Relaxed crystal structures

TiV2B4C (P63/mmc), relaxed in r2SCAN:
{"group": "P6_3/mmc", "cell": {"a": 2.986, "c": 17.289}, "sites": [["V", "4f", "1/3", "2/3", 0.066], ["Ti", "2c", "1/3", "2/3", 0.25], ["B", "4e", 0, 0, 0.1581], ["B", "4f", "1/3", "2/3", 0.6568], ["C", "2a", 0, 0, 0]]}

ScV2B4C (P63/mmc), no spin, relaxed in r2SCAN:
{"group": "P6_3/mmc", "cell": {"a": 3.016, "c": 17.926}, "sites": [["V", "4f", "1/3", "2/3", 0.0619], ["Sc", "2c", "1/3", "2/3", 0.25], ["B", "4e", 0, 0, 0.1516], ["B", "4f", "1/3", "2/3", 0.6503], ["C", "2a", 0, 0, 0]]}

HfTi3B4C2 (P63/mmc), no spin, relaxed in r2SCAN:
{"group": "P6_3/mmc", "cell": {"a": 3.091, "c": 23.335}, "sites": [["Hf", "2a", 0, 0, 0], ["Ti", "4f", "1/3", "2/3", 0.1093], ["Ti", "2c", "1/3", "2/3", 0.25], ["B", "4e", 0, 0, 0.1809], ["B", "4f", "1/3", "2/3", 0.6825], ["C", "4f", "1/3", "2/3", 0.5598]]}

Hf3B4C (P63/mmc), relaxed in r2SCAN:
{"group": "P6_3/mmc", "cell": {"a": 3.176, "c": 19.313}, "sites": [["Hf", "4f", "1/3", "2/3", 0.0677], ["Hf", "2c", "1/3", "2/3", 0.25], ["B", "4e", 0, 0, 0.1615], ["B", "4f", "1/3", "2/3", 0.6596], ["C", "2a", 0, 0, 0]]}

Ti2VB4C (P63/mmc), relaxed in r2SCAN:
{"group": "P6_3/mmc", "cell": {"a": 3.015, "c": 17.548}, "sites": [["Ti", "4f", "1/3", "2/3", 0.069], ["V", "2c", "1/3", "2/3", 0.25], ["B", "4e", 0, 0, 0.1649], ["B", "4f", "1/3", "2/3", 0.6626], ["C", "2a", 0, 0, 0]]}
